Relaxed structures: Fd-3m LaRh2(111) on R3m MoS2(0001)

1 cell of LaRh2(111) on 3 of MoS2(0001), with [1-10] along [10-10]; the film is strained by +2.0% and +2.0% in the plane and −1.7% along its normal. The learned potential PET-MAD placed the film on the substrate, for up to three pairs of terminations. DFT then relaxed up to 6 Å on each side of the interface, with the rest of the substrate held and the rest of the film rigid, and the same atoms of each slab alone.

The interface (6 La, 12 Mo, 12 Rh and 24 S atoms), relaxed in r2SCAN+rVV10:
54
Lattice="0 5.5037 0 -4.7663 -2.7519 0 0 0 50.4" pbc="T T F"
S -3.18 -1.825 7.453
S -1.591 0.926 7.453
S -0.002 3.678 7.453
Mo -3.18 0.008 9.007
Mo -0.003 0.008 9.007
Mo -1.591 2.76 9.007
S -3.179 -1.824 10.561
S -1.591 0.927 10.561
S -0.002 3.679 10.561
S -3.178 0 13.596
S 0 0 13.596
S -1.589 2.752 13.596
Mo -1.589 -0.917 15.15
Mo -3.178 1.835 15.15
Mo 0 1.835 15.15
S -3.178 0 16.706
S 0 0 16.706
S -1.589 2.752 16.706
S -1.589 -0.917 19.799
S -3.178 1.835 19.799
S 0 1.835 19.799
Mo -3.178 -1.835 21.353
Mo -1.589 0.917 21.353
Mo 0 3.669 21.353
S -1.589 -0.917 22.908
S -3.178 1.835 22.908
S 0 1.835 22.908
S -3.185 -1.82 25.987
S -4.745 0.907 25.987
S -1.603 0.893 25.988
Mo -4.764 2.745 27.53
Mo -1.588 2.745 27.506
Mo -3.179 -0.007 27.562
S -1.577 0.963 29.128
S -3.137 3.626 29.129
S -0.051 3.645 29.127
Rh -3.178 -0.008 30.565
La -0.003 5.492 31.349
Rh -2.38 1.399 32.846
Rh -0.014 2.746 32.846
Rh -2.365 4.124 32.852
La -4.761 -2.736 34.548
Rh -1.59 2.755 35.005
La -3.174 0.012 35.452
Rh -0.787 1.39 37.161
Rh -3.175 2.763 37.163
Rh -0.793 4.139 37.159
La -3.181 0.012 38.802
Rh -0.001 0.008 39.383
La -1.593 2.763 39.696
Rh -3.948 -1.346 41.459
Rh -1.609 0.011 41.463
Rh -3.955 1.363 41.46
La -1.579 2.772 42.858

The strained slab of Fd-3m LaRh2(111) alone (6 La and 12 Rh atoms), relaxed in r2SCAN+rVV10:
18
Lattice="0 5.5037 0 -4.7663 -2.7519 0 0 0 25.6" pbc="T T F"
Rh -3.316 -0.217 6.741
La -4.54 -2.346 6.978
Rh -2.34 1.459 8.732
Rh -2.302 -1.301 8.857
Rh -4.762 0.113 8.856
La -4.761 -2.725 10.404
Rh -1.61 2.739 10.952
La -3.179 0.016 11.466
Rh -0.798 1.387 13.119
Rh -3.186 2.761 13.12
Rh -0.803 4.137 13.116
La -3.192 0.009 14.759
Rh -0.012 0.005 15.341
La -1.603 2.76 15.654
Rh -3.958 -1.349 17.417
Rh -1.62 0.008 17.421
Rh -3.965 1.36 17.418
La -1.59 2.769 18.816

The interface (6 La, 12 Mo, 12 Rh and 24 S atoms), relaxed in r2SCAN+rVV10:
54
Lattice="0 5.5037 0 -4.7663 -2.7519 0 0 0 50.4" pbc="T T F"
S -3.18 -1.825 7.133
S -1.591 0.926 7.133
S -0.002 3.678 7.133
Mo -3.18 0.008 8.687
Mo -0.003 0.008 8.687
Mo -1.591 2.76 8.687
S -3.179 -1.824 10.241
S -1.591 0.927 10.241
S -0.002 3.679 10.241
S -3.178 0 13.276
S 0 0 13.276
S -1.589 2.752 13.276
Mo -1.589 -0.917 14.83
Mo -3.178 1.835 14.83
Mo 0 1.835 14.83
S -3.178 0 16.386
S 0 0 16.386
S -1.589 2.752 16.386
S -1.589 -0.917 19.479
S -3.178 1.835 19.479
S 0 1.835 19.479
Mo -3.178 -1.835 21.033
Mo -1.589 0.917 21.033
Mo 0 3.669 21.033
S -1.589 -0.917 22.588
S -3.178 1.835 22.588
S 0 1.835 22.588
S -4.766 0.908 25.621
S -1.587 0.915 25.622
S -3.173 3.66 25.622
Mo -3.174 -0.007 27.172
Mo -4.764 2.743 27.173
Mo -1.584 2.746 27.18
S -3.2 -1.83 28.738
S -4.742 0.924 28.741
S -1.584 0.886 28.739
La -1.612 2.744 31.154
Rh -1.404 0.07 32.647
Rh -3.805 -1.326 32.682
Rh -3.837 1.43 32.678
La -1.365 2.833 34.344
Rh -2.962 0.069 34.762
La -4.544 2.826 35.311
Rh -4.542 0.077 36.928
Rh -2.159 1.453 36.925
Rh -2.154 4.207 36.927
La -4.543 2.826 38.594
Rh -1.368 2.824 39.089
La -2.958 0.074 39.633
Rh -0.578 1.476 41.261
Rh -2.933 2.818 41.259
Rh -0.588 4.182 41.263
La -2.957 0.074 42.999
Rh -4.544 2.824 43.26

The strained slab of Fd-3m LaRh2(111) alone (6 La and 12 Rh atoms), relaxed in r2SCAN+rVV10:
18
Lattice="0 5.5037 0 -4.7663 -2.7519 0 0 0 25.6" pbc="T T F"
La -1.787 2.106 6.77
Rh -1.411 -0.077 8.183
Rh -3.878 1.301 8.185
Rh -3.796 -1.464 8.279
La -1.365 2.799 9.919
Rh -2.982 0.034 10.333
La -4.548 2.807 10.891
Rh -4.555 0.075 12.499
Rh -2.172 1.451 12.495
Rh -2.167 4.205 12.498
La -4.556 2.824 14.165
Rh -1.381 2.822 14.659
La -2.971 0.072 15.204
Rh -0.591 1.474 16.832
Rh -2.946 2.816 16.83
Rh -0.601 4.18 16.834
La -2.97 0.072 18.569
Rh -4.557 2.822 18.831
